Relaxed point defects in LiInO2 (R-3m)

Each is one defect in a periodic cell, named by the atoms that it adds and removes. Nearby atoms may have rearranged, and its site needn't be the most stable one. Unless it was free, the lattice is the bulk crystal's, which may come from another functional.

O in place of one Li atom (In18Li17O37, charge -1), loosely relaxed in r2SCAN+rVV10:
72
Lattice="-9.5001 0 0 -4.75 8.2273 0 -3.1667 3.6566 -9.9094" pbc="T T T"
Li -6.271 3.71 -9.895
Li -9.416 9.171 -9.895
O -10.572 4.855 -9.222
O -11.788 4.168 -8.767
O -12.704 7.272 -8.65
O -7.904 4.537 -8.627
O -4.938 4.578 -8.561
O -9.528 7.34 -8.631
O -6.394 7.281 -8.605
O -8.005 9.886 -8.565
O -14.309 10.044 -8.649
O -11.157 10.011 -8.638
In -9.509 5.481 -7.488
In -14.301 8.198 -7.486
In -9.553 10.937 -7.48
In -12.8 5.453 -7.423
In -6.402 5.469 -7.369
In -11.128 8.196 -7.435
In -7.968 8.176 -7.371
In -15.934 10.871 -7.428
In -12.715 10.945 -7.44
O -9.616 3.652 -6.328
O -11.143 6.302 -6.326
O -6.404 3.605 -6.201
O -3.247 3.612 -6.202
O -7.99 6.359 -6.194
O -4.801 6.421 -6.199
O -12.732 9.104 -6.248
O -9.578 9.106 -6.201
O -6.343 9.089 -6.202
Li -11.156 4.525 -5.028
Li -7.904 4.593 -4.967
Li -9.475 7.32 -4.965
Li -3.2 1.898 -4.922
Li -4.706 4.506 -4.924
Li -6.286 7.341 -4.922
Li -12.761 7.393 -4.918
Li -14.238 9.943 -4.918
Li -11.164 10.012 -4.947
O -11.112 2.726 -3.712
O -7.917 2.707 -3.708
O -4.707 2.769 -3.719
O -12.695 5.467 -3.712
O -9.489 5.489 -3.75
O -6.324 5.501 -3.709
O -11.115 8.247 -3.708
O -7.9 8.23 -3.709
O -14.222 8.243 -3.639
In -9.502 3.661 -2.565
In -11.08 6.392 -2.57
In -6.325 3.679 -2.546
In -3.154 3.664 -2.457
In -7.925 6.394 -2.498
In -9.481 9.143 -2.544
In -1.555 0.906 -2.431
In -4.744 6.427 -2.431
In -7.906 0.929 -2.304
O -6.207 1.908 -1.394
O -3.153 1.823 -1.285
O -9.52 1.941 -1.325
O -11.056 4.589 -1.326
O -7.926 4.563 -1.321
O -4.747 4.588 -1.286
O -12.576 7.246 -1.329
O -9.514 7.312 -1.327
O -6.399 7.277 -1.317
Li -9.525 5.452 -0.065
Li -1.519 2.598 -0.012
Li -4.759 2.722 -0.035
Li -7.972 2.938 -0.035
Li -3.258 5.584 -0.018
Li -10.971 8.044 -0.048

O in place of one Li atom (In18Li17O37, charge -3), loosely relaxed in r2SCAN+rVV10:
72
Lattice="-9.5001 0 0 -4.75 8.2273 0 -3.1667 3.6566 -9.9094" pbc="T T T"
O -7.929 4.536 -8.601
O -11.001 4.599 -8.598
O -4.841 4.562 -8.553
O -12.681 7.349 -8.613
O -9.53 7.311 -8.601
O -6.313 7.316 -8.616
O -14.225 10.014 -8.608
O -11.117 10.029 -8.569
O -7.953 9.974 -8.551
In -12.673 5.451 -7.557
In -15.855 10.965 -7.531
In -7.937 2.726 -7.377
In -4.748 2.735 -7.407
In -9.503 5.477 -7.401
In -6.349 5.483 -7.426
In -14.256 8.217 -7.382
In -11.101 8.21 -7.374
In -7.918 8.208 -7.429
O -3.138 3.67 -6.27
O -9.527 3.626 -6.23
O -6.364 3.649 -6.202
O -11.125 6.377 -6.239
O -7.918 6.396 -6.235
O -4.732 6.39 -6.234
O -12.682 9.126 -6.193
O -9.515 9.111 -6.203
O -6.325 9.145 -6.223
Li -11.215 4.514 -5.078
Li -7.784 4.501 -4.991
Li -9.47 7.471 -4.984
Li -4.745 4.778 -4.857
Li -7.743 9.968 -4.851
Li -12.813 7.328 -4.84
Li -6.202 7.417 -4.786
Li -14.294 9.907 -4.831
Li -11.193 9.989 -4.825
O -9.49 5.49 -3.867
O -11.12 2.68 -3.689
O -7.875 2.693 -3.691
O -4.752 2.739 -3.656
O -12.729 5.484 -3.697
O -6.273 5.48 -3.698
O -14.258 8.222 -3.669
O -11.1 8.291 -3.691
O -7.892 8.28 -3.699
In -9.496 3.701 -2.685
In -11.043 6.386 -2.681
In -7.941 6.384 -2.663
In -6.334 3.669 -2.479
In -3.157 3.665 -2.5
In -9.489 9.135 -2.474
In -7.995 0.872 -2.149
In -1.491 0.875 -2.096
In -4.743 6.504 -2.102
O -11.066 4.585 -1.361
O -7.924 4.588 -1.351
O -9.488 7.297 -1.352
O -6.295 1.853 -1.239
O -3.197 1.864 -1.24
O -9.498 2.346 -1.216
O -4.738 4.533 -1.243
O -12.223 7.065 -1.219
O -6.753 7.072 -1.207
O -14.228 8.244 -0.973
Li -9.514 5.489 -0.15
Li -8.036 2.888 -0.062
Li -10.94 2.963 -0.081
Li -12.421 5.52 -0.074
Li -4.754 2.744 -0.036
Li -6.556 5.555 -0.025
Li -7.967 8 -0.018
Li -11.051 8.088 -0.044

O in place of one Li atom (In18Li17O37, charge +2, atomic moments summing to 0.9 μB), loosely relaxed in r2SCAN+rVV10:
72
Lattice="-9.5001 0 0 -4.75 8.2273 0 -3.1667 3.6566 -9.9094" pbc="T T T"
Li -9.294 3.815 -9.863
Li -7.899 6.427 -9.895
O -7.749 10.25 -9.007
O -11.027 10.07 -8.66
O -10.976 4.631 -8.573
O -7.895 4.604 -8.625
O -4.785 4.619 -8.606
O -12.642 7.321 -8.648
O -9.436 7.395 -8.615
O -6.346 7.371 -8.614
O -14.224 10.065 -8.631
In -7.874 2.757 -7.464
In -4.776 2.814 -7.452
In -12.643 5.506 -7.46
In -10.959 2.808 -7.392
In -9.45 5.532 -7.402
In -6.315 5.517 -7.419
In -14.208 8.237 -7.424
In -7.884 8.175 -7.351
In -11.067 8.25 -7.431
O -3.133 3.636 -6.327
O -9.415 9.228 -6.326
O -6.346 9.199 -6.298
O -9.427 3.683 -6.2
O -6.328 3.675 -6.223
O -11.048 6.434 -6.215
O -7.885 6.396 -6.18
O -4.726 6.43 -6.218
O -12.634 9.176 -6.234
Li -9.428 1.913 -4.965
Li -3.165 1.857 -4.983
Li -6.408 1.964 -4.971
Li -7.893 4.529 -4.969
Li -11.028 4.566 -4.986
Li -4.866 4.556 -4.974
Li -9.464 7.215 -4.957
Li -6.355 7.245 -4.94
Li -12.696 7.312 -4.942
O -11.132 2.736 -3.713
O -7.942 2.742 -3.717
O -4.8 2.727 -3.701
O -6.396 5.43 -3.735
O -9.527 5.453 -3.745
O -7.972 8.209 -3.715
O -12.713 5.522 -3.627
O -14.256 8.181 -3.61
O -11.204 8.185 -3.604
In -11.065 6.342 -2.561
In -7.978 0.968 -2.488
In -9.545 3.647 -2.518
In -6.376 3.622 -2.477
In -3.204 3.622 -2.501
In -4.876 6.322 -2.536
In -7.987 6.378 -2.53
In -9.532 9.138 -2.5
In -6.368 9.13 -2.474
O -6.445 7.25 -1.361
O -6.387 1.783 -1.276
O -3.192 1.809 -1.281
O -9.53 1.881 -1.325
O -4.785 4.548 -1.301
O -11.132 4.606 -1.309
O -7.964 4.564 -1.31
O -9.606 7.301 -1.312
O -12.924 7.265 -0.928
Li -6.571 5.365 -0.069
Li -3.05 0.043 -0.018
Li -8.026 2.643 -0.016
Li -1.482 2.559 -0.013
Li -12.485 5.193 -0.001
Li -9.525 5.456 -0.035
O -4.403 7.621 -0.009

O in place of one Li atom (In18Li17O37, charge -2, atomic moments summing to 0.9 μB), loosely relaxed in r2SCAN+rVV10:
72
Lattice="-9.5001 0 0 -4.75 8.2273 0 -3.1667 3.6566 -9.9094" pbc="T T T"
Li -7.897 6.43 -9.906
Li -11.13 11.843 -9.88
O -7.926 4.543 -8.602
O -11.018 4.599 -8.595
O -12.679 7.322 -8.636
O -9.518 7.299 -8.605
O -6.339 7.302 -8.605
O -14.247 10.037 -8.627
O -11.12 10.037 -8.577
O -4.845 4.591 -8.549
O -7.946 9.95 -8.531
In -12.674 5.458 -7.515
In -15.861 10.969 -7.506
In -7.938 2.727 -7.392
In -4.75 2.741 -7.424
In -9.503 5.477 -7.406
In -6.35 5.487 -7.383
In -14.262 8.22 -7.429
In -11.098 8.213 -7.411
In -7.922 8.201 -7.387
O -9.522 3.629 -6.218
O -6.361 3.645 -6.192
O -3.15 3.668 -6.246
O -11.114 6.391 -6.228
O -7.93 6.387 -6.204
O -4.73 6.413 -6.216
O -12.69 9.12 -6.215
O -9.528 9.12 -6.202
O -6.311 9.144 -6.211
Li -11.137 4.535 -5.051
Li -7.877 4.464 -4.996
Li -9.544 7.429 -5.003
Li -4.715 4.677 -4.893
Li -12.746 7.354 -4.925
Li -6.212 7.427 -4.855
Li -14.291 9.957 -4.886
Li -11.15 10.006 -4.874
Li -7.78 10.004 -4.867
O -9.501 5.459 -3.836
O -11.101 2.671 -3.654
O -7.872 2.706 -3.69
O -12.709 5.481 -3.682
O -6.251 5.506 -3.664
O -11.082 8.283 -3.716
O -7.871 8.284 -3.689
O -4.735 2.754 -3.647
O -14.241 8.237 -3.637
In -7.956 6.38 -2.655
In -9.491 3.676 -2.604
In -11.037 6.388 -2.639
In -6.326 3.664 -2.467
In -3.143 3.653 -2.469
In -9.483 9.139 -2.477
In -7.965 0.878 -2.273
In -4.718 6.435 -2.309
In -1.508 0.856 -2.191
O -7.928 4.59 -1.352
O -9.512 7.289 -1.363
O -9.438 2.13 -1.261
O -11.057 4.589 -1.337
O -12.286 7.241 -1.281
O -6.297 1.851 -1.249
O -3.174 1.854 -1.225
O -4.731 4.569 -1.243
O -6.834 7.192 -1.182
O -4.924 7.919 -0.865
Li -9.464 5.535 -0.114
Li -10.964 2.826 -0.026
Li -7.968 2.807 -0.03
Li -12.554 5.608 -0.048
Li -6.394 5.648 -0.005
Li -11.053 8.173 -0.032

O in place of one In atom (In17Li18O37, charge +1, atomic moments summing to 1.7 μB), loosely relaxed in r2SCAN+rVV10:
72
Lattice="-9.5001 0 0 -4.75 8.2273 0 -3.1667 3.6566 -9.9094" pbc="T T T"
Li -10.995 6.422 -9.888
Li -14.256 11.822 -9.878
Li -7.879 11.769 -9.884
Li -12.402 9.299 -9.848
Li -11.067 11.855 -9.844
O -12.642 7.33 -8.684
O -6.354 7.309 -8.67
O -14.233 10.07 -8.65
O -7.903 4.549 -8.598
O -11.078 4.554 -8.63
O -4.747 4.561 -8.632
O -9.499 7.326 -8.61
O -11.068 10.067 -8.617
O -7.904 10.057 -8.611
In -12.658 5.497 -7.467
In -14.247 8.224 -7.532
In -11.068 2.747 -7.392
In -7.921 2.749 -7.41
In -4.738 2.753 -7.417
In -9.489 5.482 -7.433
In -6.323 5.49 -7.414
In -11.073 8.22 -7.435
In -7.904 8.227 -7.409
O -4.736 6.443 -6.284
O -6.327 3.647 -6.214
O -9.495 3.654 -6.197
O -3.166 3.674 -6.209
O -11.076 6.407 -6.24
O -7.906 6.406 -6.218
O -12.658 9.123 -6.245
O -6.289 9.137 -6.23
O -9.496 9.155 -6.205
Li -7.832 4.563 -4.979
Li -11.178 4.767 -4.968
Li -12.7 7.325 -5.035
Li -6.282 7.344 -4.985
Li -9.507 7.394 -4.965
Li -14.048 9.837 -5.042
Li -11.144 10.02 -4.951
Li -3.374 1.862 -4.895
Li -4.574 4.496 -4.874
O -4.853 2.686 -3.763
O -12.675 5.677 -3.822
O -7.928 2.722 -3.696
O -6.363 5.474 -3.696
O -14.309 8.3 -3.659
O -11.074 8.285 -3.678
O -7.938 8.276 -3.659
O -9.557 5.454 -3.646
O -11.366 2.998 -3.447
In -11.132 6.443 -2.56
In -7.928 0.91 -2.452
In -9.387 3.661 -2.493
In -6.28 3.679 -2.458
O -2.69 3.674 -2.49
In -4.747 6.342 -2.515
In -7.92 6.408 -2.509
In -4.744 0.948 -2.399
In -6.38 9.098 -2.39
O -11.355 4.325 -1.525
O -9.557 1.878 -1.326
O -6.366 1.85 -1.274
O -7.951 4.599 -1.265
O -9.558 7.226 -1.293
O -12.681 7.284 -1.291
O -6.335 7.271 -1.271
O -4.877 4.647 -1.193
O -3.173 1.648 -1.136
Li -4.564 2.871 -0.087
Li -1.689 2.558 -0.023
Li -3.415 5.433 -0.046
Li -6.341 5.482 -0.007

O in place of one In atom (In17Li18O37, charge -1, atomic moments summing to 1.8 μB), loosely relaxed in r2SCAN+rVV10:
72
Lattice="-9.5001 0 0 -4.75 8.2273 0 -3.1667 3.6566 -9.9094" pbc="T T T"
Li -11.217 6.442 -9.901
Li -9.477 9.213 -9.877
Li -14.28 11.751 -9.903
Li -11.006 11.871 -9.883
Li -7.966 11.865 -9.901
O -6.351 7.304 -8.681
O -4.753 4.524 -8.574
O -11.095 4.565 -8.647
O -7.926 4.551 -8.618
O -12.663 7.324 -8.616
O -9.524 7.318 -8.619
O -14.238 10.055 -8.617
O -11.064 10.066 -8.591
O -7.961 10.079 -8.576
In -12.668 5.491 -7.451
In -6.35 5.479 -7.454
In -14.262 8.222 -7.48
In -7.934 8.22 -7.454
In -15.83 10.968 -7.454
In -9.507 5.484 -7.436
In -11.088 8.23 -7.43
In -12.666 10.969 -7.434
In -4.749 2.745 -7.316
O -9.493 3.649 -6.252
O -4.774 6.415 -6.26
O -6.335 9.116 -6.262
O -6.351 3.661 -6.184
O -3.13 3.678 -6.194
O -11.089 6.414 -6.25
O -7.906 6.41 -6.244
O -12.687 9.136 -6.204
O -9.511 9.129 -6.183
Li -12.723 7.331 -4.963
Li -11.334 9.917 -4.969
Li -14.266 10.014 -4.968
Li -11.255 4.471 -4.867
Li -7.912 4.537 -4.922
Li -4.689 4.851 -4.943
Li -9.531 7.337 -4.921
Li -6.318 7.333 -4.939
Li -7.645 9.991 -4.947
O -10.915 2.614 -3.826
O -12.697 5.694 -3.824
O -4.476 2.906 -3.729
O -9.496 5.488 -3.695
O -6.33 5.459 -3.668
O -14.267 8.218 -3.657
O -7.936 8.245 -3.669
O -7.827 2.755 -3.641
O -11.028 8.299 -3.641
O -3.509 3.472 -3.059
In -9.609 3.653 -2.491
In -11.141 6.309 -2.491
In -7.931 6.395 -2.467
In -12.676 9.137 -2.471
In -1.61 0.962 -2.446
In -4.727 6.358 -2.443
In -6.385 3.721 -2.334
In -9.468 9.071 -2.336
O -9.482 1.838 -1.266
O -6.285 1.86 -1.303
O -8.003 4.579 -1.251
O -9.538 7.243 -1.251
O -12.652 7.326 -1.268
O -6.341 7.316 -1.279
O -3.174 1.662 -1.167
O -11.006 4.617 -1.207
O -4.907 4.654 -1.162
Li -1.837 2.885 -0.213
Li -3.171 5.19 -0.215
Li -4.589 2.833 -0.147
Li -9.573 5.444 -0.064

O in place of one In atom (In17Li18O37, charge -3), loosely relaxed in r2SCAN+rVV10:
72
Lattice="-9.5001 0 0 -4.75 8.2273 0 -3.1667 3.6566 -9.9094" pbc="T T T"
Li -6.267 3.704 -9.898
Li -9.418 9.345 -9.869
Li -7.989 11.818 -9.88
O -9.523 7.253 -8.653
O -6.32 7.299 -8.682
O -11.092 4.573 -8.625
O -7.927 4.557 -8.612
O -12.679 7.306 -8.625
O -14.234 10.042 -8.623
O -11.053 10.077 -8.577
O -4.746 4.477 -8.515
O -7.976 10.117 -8.534
In -11.091 8.207 -7.491
In -7.922 8.203 -7.516
In -15.825 10.975 -7.454
In -12.674 5.48 -7.427
In -9.505 5.476 -7.404
In -6.329 5.464 -7.44
In -14.252 8.223 -7.444
In -12.667 10.965 -7.448
In -4.758 2.713 -7.184
O -9.488 3.629 -6.261
O -11.099 6.416 -6.267
O -7.886 6.402 -6.264
O -4.77 6.42 -6.261
O -9.508 8.979 -6.315
O -6.344 9.128 -6.275
O -6.411 3.67 -6.2
O -3.106 3.692 -6.17
O -12.668 9.138 -6.226
Li -9.531 1.817 -4.918
Li -7.83 4.573 -4.876
Li -12.612 7.323 -4.91
Li -6.339 7.295 -4.885
Li -9.518 7.399 -4.941
Li -11.315 10.027 -4.887
Li -2.891 1.854 -4.847
Li -11.341 4.423 -4.728
Li -4.467 4.611 -4.711
O -4.746 2.216 -4.361
O -10.898 2.644 -3.796
O -12.641 5.727 -3.796
O -9.462 5.514 -3.688
O -7.859 8.209 -3.675
O -7.826 2.788 -3.603
O -6.361 5.537 -3.641
O -14.242 8.25 -3.632
O -11.069 8.245 -3.641
O -4.51 3.275 -3.306
In -4.668 1.002 -2.496
In -9.587 3.682 -2.496
In -4.681 6.346 -2.455
In -11.11 6.357 -2.483
In -7.897 0.924 -2.442
In -1.598 1 -2.436
In -7.92 6.442 -2.426
In -6.308 3.758 -2.303
O -6.281 1.839 -1.282
O -9.516 7.346 -1.283
O -9.46 1.866 -1.241
O -7.982 4.603 -1.235
O -10.975 4.656 -1.192
O -6.301 7.349 -1.248
O -12.645 7.351 -1.225
O -3.148 1.668 -1.14
O -4.894 4.751 -1.048
Li -4.555 2.842 -0.197
Li -1.828 2.931 -0.248
Li -3.135 5.242 -0.25
Li -9.565 5.45 -0.071
Li -11.007 8.234 -0.066
Li -7.985 2.761 -0.005

O in place of one In atom (In17Li18O37, charge -5), loosely relaxed in r2SCAN+rVV10:
72
Lattice="-9.5001 0 0 -4.75 8.2273 0 -3.1667 3.6566 -9.9094" pbc="T T T"
Li -7.896 5.94 -9.907
Li -10.908 6.278 -9.789
Li -14.421 11.751 -9.814
O -6.56 7.043 -8.927
O -12.493 7.174 -8.705
O -4.761 4.414 -8.583
O -9.596 7.2 -8.641
O -11.104 10.04 -8.603
O -7.936 10.055 -8.571
O -11.06 4.421 -8.47
O -7.94 4.516 -8.547
O -14.239 10.254 -8.501
In -14.314 8.105 -8.325
In -7.974 8.113 -7.623
In -12.644 5.405 -7.426
In -6.326 5.481 -7.422
In -11.137 8.198 -7.414
In -7.89 2.727 -7.312
In -9.534 5.417 -7.325
In -9.493 10.911 -7.325
In -15.811 10.783 -6.936
O -6.147 8.681 -6.818
O -4.699 6.396 -6.436
O -7.959 6.392 -6.264
O -9.501 9.029 -6.291
O -6.318 3.681 -6.178
O -3.254 3.679 -6.161
O -11.089 6.424 -6.221
O -9.364 3.701 -6.074
O -12.544 9.182 -6.127
Li -12.687 7.274 -5.028
Li -9.369 7.394 -5
Li -6.368 8.254 -5.016
Li -4.799 4.885 -4.926
Li -13.896 9.872 -4.856
Li -10.944 9.893 -4.914
O -11.023 2.008 -4.784
Li -7.844 4.466 -4.784
Li -10.425 3.848 -4.431
Li -3.136 3.064 -4.272
O -12.833 5.723 -3.813
O -4.944 2.624 -3.727
O -6.382 5.394 -3.664
O -7.944 8.142 -3.708
O -11.133 8.18 -3.648
O -14.301 8.295 -3.632
O -8.05 2.803 -3.452
O -9.491 5.363 -3.513
O -11.394 3.43 -2.765
In -1.697 1.253 -2.656
In -11.218 6.181 -2.522
In -7.916 6.412 -2.491
In -4.818 6.43 -2.516
In -9.517 9.107 -2.521
In -7.93 0.904 -2.435
In -6.225 3.64 -2.398
In -9.56 3.718 -1.834
O -9.589 7.275 -1.358
O -12.686 7.316 -1.256
O -6.36 7.363 -1.293
O -3.292 1.594 -1.229
O -9.489 1.696 -1.191
O -6.359 1.799 -1.183
Li -2.997 3.563 -1.177
O -7.799 4.649 -1.151
O -4.793 4.716 -1.19
O -10.976 4.912 -0.655
Li -2.907 0.124 -0.057
Li -6.354 5.529 -0.062
Li -3.524 5.849 -0.082
Li -0.216 0.089 -0.015
Li -9.441 6.003 -0.004

O in place of one In atom (In17Li18O37, charge +2, atomic moments summing to 0.8 μB), loosely relaxed in r2SCAN+rVV10:
72
Lattice="-9.5001 0 0 -4.75 8.2273 0 -3.1667 3.6566 -9.9094" pbc="T T T"
Li -4.833 6.209 -9.896
Li -10.979 6.428 -9.863
Li -9.522 9.13 -9.9
Li -14.257 11.82 -9.873
Li -7.88 11.755 -9.855
Li -12.409 9.303 -9.841
Li -11.05 11.815 -9.82
O -12.645 7.324 -8.683
O -6.346 7.306 -8.665
O -14.218 10.067 -8.652
O -7.888 4.547 -8.613
O -11.07 4.557 -8.635
O -4.75 4.562 -8.633
O -9.501 7.325 -8.592
O -11.062 10.061 -8.626
O -7.9 10.051 -8.608
In -12.652 5.493 -7.467
In -14.243 8.229 -7.532
In -11.06 2.745 -7.395
In -7.913 2.741 -7.41
In -4.733 2.749 -7.415
In -9.479 5.484 -7.433
In -6.321 5.491 -7.401
In -11.074 8.228 -7.43
In -7.897 8.229 -7.402
O -4.725 6.44 -6.274
O -6.323 3.643 -6.213
O -9.486 3.665 -6.202
O -3.156 3.671 -6.215
O -11.076 6.41 -6.23
O -7.903 6.405 -6.212
O -12.654 9.126 -6.233
O -6.282 9.142 -6.227
O -9.491 9.164 -6.197
Li -12.689 7.375 -5.057
Li -7.822 4.554 -4.995
Li -11.153 4.773 -4.999
Li -6.278 7.348 -4.987
Li -9.509 7.407 -4.991
Li -14.05 9.839 -5.044
Li -11.181 10.011 -4.979
Li -3.35 1.847 -4.934
Li -4.578 4.505 -4.905
O -4.848 2.702 -3.792
O -12.678 5.62 -3.812
O -7.922 2.719 -3.697
O -6.377 5.477 -3.685
O -14.302 8.277 -3.652
O -11.079 8.288 -3.687
O -9.583 5.444 -3.631
O -7.94 8.288 -3.644
O -11.403 3.031 -3.447
In -11.134 6.457 -2.57
In -7.936 0.909 -2.459
In -9.382 3.66 -2.489
In -6.278 3.677 -2.453
O -2.697 3.674 -2.507
In -4.747 6.33 -2.508
In -7.93 6.411 -2.502
In -4.756 0.949 -2.405
In -6.372 9.081 -2.387
O -11.397 4.283 -1.543
O -6.368 1.849 -1.282
O -9.578 1.888 -1.334
O -7.952 4.603 -1.254
O -9.559 7.242 -1.298
O -12.677 7.273 -1.3
O -6.339 7.277 -1.258
O -3.179 1.701 -1.157
O -4.893 4.644 -1.196
Li -4.585 2.88 -0.067
Li -3.423 5.442 -0.029

O in place of one In atom (In17Li18O37, charge -2, atomic moments summing to 0.9 μB), loosely relaxed in r2SCAN+rVV10:
72
Lattice="-9.5001 0 0 -4.75 8.2273 0 -3.1667 3.6566 -9.9094" pbc="T T T"
Li -12.67 3.667 -9.89
Li -6.192 3.704 -9.869
Li -9.391 9.327 -9.862
Li -14.269 11.748 -9.907
O -6.317 7.309 -8.67
O -4.728 4.517 -8.557
O -11.075 4.561 -8.633
O -7.905 4.563 -8.615
O -12.654 7.319 -8.622
O -9.487 7.267 -8.637
O -14.213 10.048 -8.61
O -11.028 10.08 -8.597
O -7.935 10.09 -8.553
In -11.063 8.225 -7.486
In -7.914 8.211 -7.474
In -12.645 5.49 -7.438
In -9.49 5.465 -7.4
In -6.326 5.469 -7.448
In -14.23 8.227 -7.443
In -15.8 10.967 -7.435
In -12.625 10.966 -7.441
In -4.729 2.738 -7.271
O -9.44 3.619 -6.26
O -11.075 6.438 -6.27
O -4.759 6.416 -6.263
O -9.505 9.056 -6.265
O -6.321 9.113 -6.252
O -6.339 3.664 -6.194
O -3.101 3.679 -6.207
O -7.883 6.406 -6.243
O -12.644 9.131 -6.218
Li -9.506 1.842 -4.916
Li -7.885 4.528 -4.894
Li -4.679 5.015 -4.892
Li -12.567 7.343 -4.917
Li -9.513 7.278 -4.926
Li -6.353 7.339 -4.886
Li -11.241 9.896 -4.934
Li -7.553 9.942 -4.901
Li -11.599 4.309 -4.638
O -4.548 2.224 -4.124
O -10.932 2.638 -3.793
O -12.68 5.741 -3.788
O -4.649 3.499 -3.711
O -9.456 5.516 -3.669
O -7.887 8.213 -3.654
O -7.803 2.785 -3.621
O -6.338 5.542 -3.644
O -14.251 8.261 -3.628
O -11.045 8.257 -3.633
In -7.904 0.937 -2.461
In -9.592 3.67 -2.509
In -11.128 6.327 -2.49
In -1.597 0.996 -2.427
In -7.91 6.417 -2.423
In -4.697 6.391 -2.423
In -6.347 3.763 -2.285
In -9.451 9.084 -2.34
O -6.262 1.875 -1.301
O -3.17 1.69 -1.157
O -9.455 1.863 -1.246
O -10.997 4.633 -1.203
O -7.998 4.591 -1.231
O -9.532 7.263 -1.236
O -12.631 7.367 -1.229
O -6.32 7.351 -1.236
O -4.895 4.723 -1.097
Li -1.878 2.934 -0.245
Li -3.167 5.184 -0.228
Li -4.643 2.812 -0.119
Li -9.583 5.447 -0.071
Li -8.047 2.793 -0.004

O in place of one In atom (In17Li18O37, charge -4, atomic moments summing to 0.9 μB), loosely relaxed in r2SCAN+rVV10:
72
Lattice="-9.5001 0 0 -4.75 8.2273 0 -3.1667 3.6566 -9.9094" pbc="T T T"
Li -10.98 6.377 -9.864
Li -14.398 11.828 -9.863
O -12.55 7.219 -8.654
O -6.446 7.186 -8.742
O -4.76 4.424 -8.564
O -7.954 4.544 -8.585
O -9.539 7.241 -8.643
O -11.116 10.043 -8.607
O -14.286 10.144 -8.56
O -11.072 4.448 -8.509
O -7.909 10.049 -8.529
In -14.238 8.12 -7.789
In -7.957 8.152 -7.508
In -7.918 2.728 -7.386
In -12.658 5.423 -7.449
In -9.526 5.448 -7.367
In -6.337 5.449 -7.45
In -11.107 8.197 -7.443
In -9.513 10.915 -7.331
In -11.105 2.645 -7.086
O -6.243 8.837 -6.494
O -4.737 6.381 -6.348
O -12.713 9.091 -6.275
O -9.552 9.053 -6.26
O -6.369 3.642 -6.204
O -3.246 3.697 -6.155
O -11.09 6.403 -6.236
O -7.941 6.377 -6.235
O -9.43 3.676 -6.149
Li -12.683 7.271 -4.981
Li -4.729 4.889 -4.883
Li -9.39 7.351 -4.933
Li -6.346 7.672 -4.937
Li -13.975 9.9 -4.875
Li -10.902 9.928 -4.904
Li -7.906 4.486 -4.8
O -11.062 2.078 -4.654
Li -10.706 4.198 -4.62
Li -3.216 2.932 -4.325
O -12.778 5.721 -3.796
O -4.951 2.618 -3.735
O -6.347 5.445 -3.663
O -7.938 8.12 -3.672
O -11.114 8.218 -3.67
O -9.47 5.413 -3.595
O -14.281 8.244 -3.641
O -8.024 2.783 -3.531
O -11.371 3.319 -2.956
In -1.669 1.124 -2.583
In -7.925 0.914 -2.452
In -11.17 6.283 -2.536
In -9.503 9.13 -2.482
In -6.233 3.638 -2.435
In -7.904 6.398 -2.436
In -4.754 6.388 -2.445
In -9.54 3.714 -2.032
Li -2.939 3.588 -1.289
O -9.544 7.303 -1.313
O -6.327 7.358 -1.275
O -3.268 1.642 -1.204
O -9.475 1.742 -1.228
O -6.363 1.812 -1.194
O -7.801 4.602 -1.184
O -4.766 4.634 -1.185
O -12.674 7.344 -1.228
O -10.983 4.895 -0.918
Li -2.96 0.113 -0.046
Li -0.15 0.065 -0.029
Li -4.725 2.489 -0.007
Li -6.282 5.41 -0.043
Li -12.697 5.755 -0.018
Li -9.587 5.879 -0.016

Li in place of one O atom (In18Li19O35, charge +1), loosely relaxed in r2SCAN+rVV10:
72
Lattice="-9.5001 0 0 -4.75 8.2273 0 -3.1667 3.6566 -9.9094" pbc="T T T"
Li -14.079 6.333 -9.86
Li -15.806 9.318 -9.862
O -11.063 4.579 -8.7
O -7.923 4.554 -8.694
O -4.75 4.582 -8.695
O -9.517 7.311 -8.696
O -6.305 7.328 -8.704
O -7.905 10.05 -8.694
O -12.663 7.25 -8.594
O -14.298 10.086 -8.596
O -11.05 10.073 -8.613
In -6.338 5.501 -7.556
In -7.906 8.213 -7.559
In -9.495 5.487 -7.526
In -14.252 8.223 -7.462
In -11.079 8.222 -7.462
In -12.667 10.973 -7.461
In -11.148 2.789 -7.373
In -4.692 2.773 -7.419
In -12.656 5.401 -7.372
O -6.329 3.699 -6.256
O -7.91 6.402 -6.314
O -12.664 9.142 -6.251
O -9.461 9.12 -6.256
O -9.485 3.693 -6.233
O -11.042 6.391 -6.232
O -4.787 6.387 -6.237
O -6.362 9.112 -6.238
Li -7.912 9.461 -5.051
Li -7.915 4.595 -4.992
Li -10.606 4.842 -5.021
Li -5.253 4.864 -5.044
Li -9.481 7.3 -4.998
Li -6.33 7.315 -5.007
Li -12.665 7.387 -4.997
Li -14.183 10.019 -4.995
Li -11.126 10.029 -4.993
Li -3.189 3.636 -4.688
O -7.915 2.737 -3.716
O -11.169 2.798 -3.684
O -4.668 2.79 -3.683
O -12.662 5.378 -3.688
O -9.464 5.505 -3.705
O -6.366 5.503 -3.695
O -14.245 8.229 -3.712
O -11.086 8.229 -3.72
O -7.916 8.185 -3.697
In -9.497 3.662 -2.518
In -6.331 3.658 -2.51
In -11.081 6.398 -2.522
In -4.743 6.393 -2.511
In -12.66 9.142 -2.489
In -9.498 9.141 -2.514
In -6.336 9.146 -2.512
In -7.914 6.399 -2.447
In -3.161 3.663 -2.217
O -9.507 1.844 -1.324
O -6.315 1.838 -1.329
O -3.17 1.766 -1.268
O -11.015 4.611 -1.259
O -7.921 4.559 -1.303
O -4.806 4.6 -1.264
O -12.657 7.299 -1.324
O -9.514 7.314 -1.308
O -6.314 7.324 -1.31
Li -9.521 5.477 -0.054
Li -3.139 0.019 -0.027
Li -4.882 2.667 -0.031
Li -7.956 2.752 -0.011
Li -6.309 5.501 -0.024
Li -11.091 8.188 -0.014
Li -4.762 8.22 -0.011
